Relaxed structures: P4/mmm FePt(001) on R-3m YOF(0001)

5 cells of FePt(001) on 3 of YOF(0001), with [110] along [1-210]; the film is strained by +2.0% and −1.8% in the plane and −0.1% along its normal. The learned potential PET-MAD placed the film on the substrate, for up to three pairs of terminations. DFT then relaxed up to 6 Å on each side of the interface, with the rest of the substrate held and the rest of the film rigid, and the same atoms of each slab alone.

The strained slab of P4/mmm FePt(001) alone (20 Fe and 20 Pt atoms), relaxed in r2SCAN+rVV10:
40
Lattice="3.786 0 0 -1.893 9.8364 0 0 0 26.88" pbc="T T F"
Fe 2.601 0.243 6.986
Fe 0.707 2.21 6.986
Fe 2.601 4.177 6.986
Fe 0.707 6.144 6.986
Fe -1.186 8.112 6.986
Pt 0.707 0.243 8.801
Pt 2.6 2.21 8.801
Pt 0.707 4.177 8.801
Pt 2.6 6.144 8.801
Pt 0.707 8.112 8.801
Fe 2.6 0.243 10.662
Fe 0.707 2.21 10.662
Fe 2.6 4.177 10.662
Fe 0.707 6.145 10.662
Fe -1.186 8.112 10.662
Pt 0.707 0.243 12.514
Pt 2.6 2.21 12.514
Pt 0.707 4.177 12.514
Pt 2.6 6.145 12.514
Pt 0.707 8.112 12.514
Fe 2.6 0.243 14.366
Fe 0.707 2.21 14.366
Fe 2.6 4.177 14.366
Fe 0.707 6.145 14.366
Fe -1.186 8.112 14.366
Pt 0.707 0.243 16.219
Pt 2.6 2.21 16.219
Pt 0.707 4.177 16.219
Pt 2.6 6.145 16.219
Pt 0.707 8.112 16.219
Fe 2.6 0.243 18.072
Fe 0.707 2.21 18.072
Fe 2.6 4.177 18.072
Fe 0.707 6.145 18.072
Fe -1.186 8.112 18.072
Pt 0.707 0.243 19.925
Pt 2.6 2.21 19.925
Pt 0.707 4.177 19.925
Pt 2.6 6.145 19.925
Pt 0.707 8.112 19.925

The interface (18 F, 20 Fe, 18 O, 20 Pt and 18 Y atoms), relaxed in r2SCAN+rVV10:
94
Lattice="3.786 0 0 -1.893 9.8364 0 0 0 46.08" pbc="T T F"
F 1.896 1.097 6.602
F 0.003 4.375 6.602
F 1.896 7.654 6.602
Y 0 2.186 7.665
Y 1.893 5.464 7.665
Y 0 8.743 7.665
O 0.002 0 8.236
O 1.894 3.279 8.236
O 0.002 6.558 8.236
O 0.001 2.186 9.921
O 1.894 5.465 9.921
O 0.001 8.744 9.921
Y 3.785 0.001 10.483
Y 1.892 3.279 10.483
Y -0.001 6.558 10.483
F 1.893 1.093 11.543
F 0 4.372 11.543
F 1.893 7.651 11.543
F 0 0 12.899
F 1.893 3.279 12.899
F 0 6.558 12.899
Y 1.893 1.093 13.945
Y 0 4.372 13.945
Y 1.893 7.651 13.945
O 0 2.186 14.501
O 1.893 5.465 14.501
O 0 8.743 14.501
O 1.893 1.093 16.218
O 0 4.372 16.218
O 1.893 7.651 16.218
Y 0 2.186 16.774
Y 1.893 5.465 16.774
Y 0 8.743 16.774
F 0 0 17.82
F 1.893 3.279 17.82
F 0 6.558 17.82
F 0.001 2.188 19.183
F 1.894 5.463 19.184
F 0.003 8.741 19.181
Y 1.894 3.279 20.233
Y 0.004 6.558 20.233
Y -1.89 9.834 20.227
O 1.895 1.09 20.784
O 0.001 4.373 20.796
O 1.897 7.65 20.791
O 0.003 0.001 22.472
O 1.894 3.271 22.479
O 0.006 6.561 22.479
Y 1.895 1.087 23.033
Y 0.002 4.377 23.044
Y 1.899 7.649 23.049
F 1.904 5.454 24.041
F 0.001 8.757 24.044
F -0.003 2.181 24.062
Pt 1.587 0.035 26.579
Pt -0.31 2.015 26.557
Pt 1.584 3.985 26.577
Pt -0.299 5.951 26.582
Pt 1.596 7.914 26.604
Fe 3.483 0.087 28.34
Fe 1.594 2.005 28.324
Fe -0.302 3.965 28.339
Fe 1.586 5.941 28.343
Fe -0.307 7.904 28.354
Pt 1.59 0.047 30.218
Pt -0.302 2.015 30.227
Pt 1.59 3.978 30.214
Pt -0.304 5.945 30.221
Pt 1.589 7.918 30.214
Fe 3.483 0.046 32.056
Fe 1.59 2.013 32.056
Fe -0.303 3.981 32.056
Fe 1.59 5.948 32.056
Fe -0.303 7.915 32.056
Pt 1.59 0.046 33.908
Pt -0.303 2.013 33.908
Pt 1.59 3.981 33.908
Pt -0.303 5.948 33.908
Pt 1.59 7.915 33.908
Fe 3.483 0.046 35.761
Fe 1.59 2.013 35.761
Fe -0.303 3.981 35.761
Fe 1.59 5.948 35.761
Fe -0.303 7.915 35.761
Pt 1.59 0.046 37.614
Pt -0.303 2.013 37.614
Pt 1.59 3.981 37.614
Pt -0.303 5.948 37.614
Pt 1.59 7.915 37.614
Fe 3.483 0.046 39.467
Fe 1.59 2.013 39.467
Fe -0.303 3.981 39.467
Fe 1.59 5.948 39.467
Fe -0.303 7.915 39.467

The strained slab of P4/mmm FePt(001) alone (20 Fe and 20 Pt atoms), relaxed in r2SCAN+rVV10:
40
Lattice="3.786 0 0 -1.893 9.8364 0 0 0 26.88" pbc="T T F"
Pt 1.591 0.045 7.028
Pt -0.302 2.013 7.028
Pt 1.591 3.98 7.028
Pt -0.302 5.947 7.028
Pt 1.591 7.915 7.028
Fe 3.484 0.045 8.79
Fe 1.591 2.013 8.79
Fe -0.302 3.98 8.79
Fe 1.591 5.947 8.79
Fe -0.302 7.915 8.79
Pt 1.591 0.045 10.673
Pt -0.302 2.013 10.673
Pt 1.591 3.98 10.673
Pt -0.302 5.947 10.673
Pt 1.591 7.915 10.673
Fe 3.484 0.045 12.514
Fe 1.591 2.013 12.514
Fe -0.302 3.98 12.514
Fe 1.591 5.947 12.514
Fe -0.302 7.915 12.514
Pt 1.591 0.045 14.366
Pt -0.302 2.013 14.366
Pt 1.591 3.98 14.366
Pt -0.302 5.947 14.366
Pt 1.591 7.915 14.366
Fe 3.484 0.045 16.219
Fe 1.591 2.013 16.219
Fe -0.302 3.98 16.219
Fe 1.591 5.947 16.219
Fe -0.302 7.915 16.219
Pt 1.591 0.045 18.072
Pt -0.302 2.013 18.072
Pt 1.591 3.98 18.072
Pt -0.302 5.947 18.072
Pt 1.591 7.915 18.072
Fe 3.484 0.045 19.925
Fe 1.591 2.013 19.925
Fe -0.302 3.98 19.925
Fe 1.591 5.947 19.925
Fe -0.302 7.915 19.925
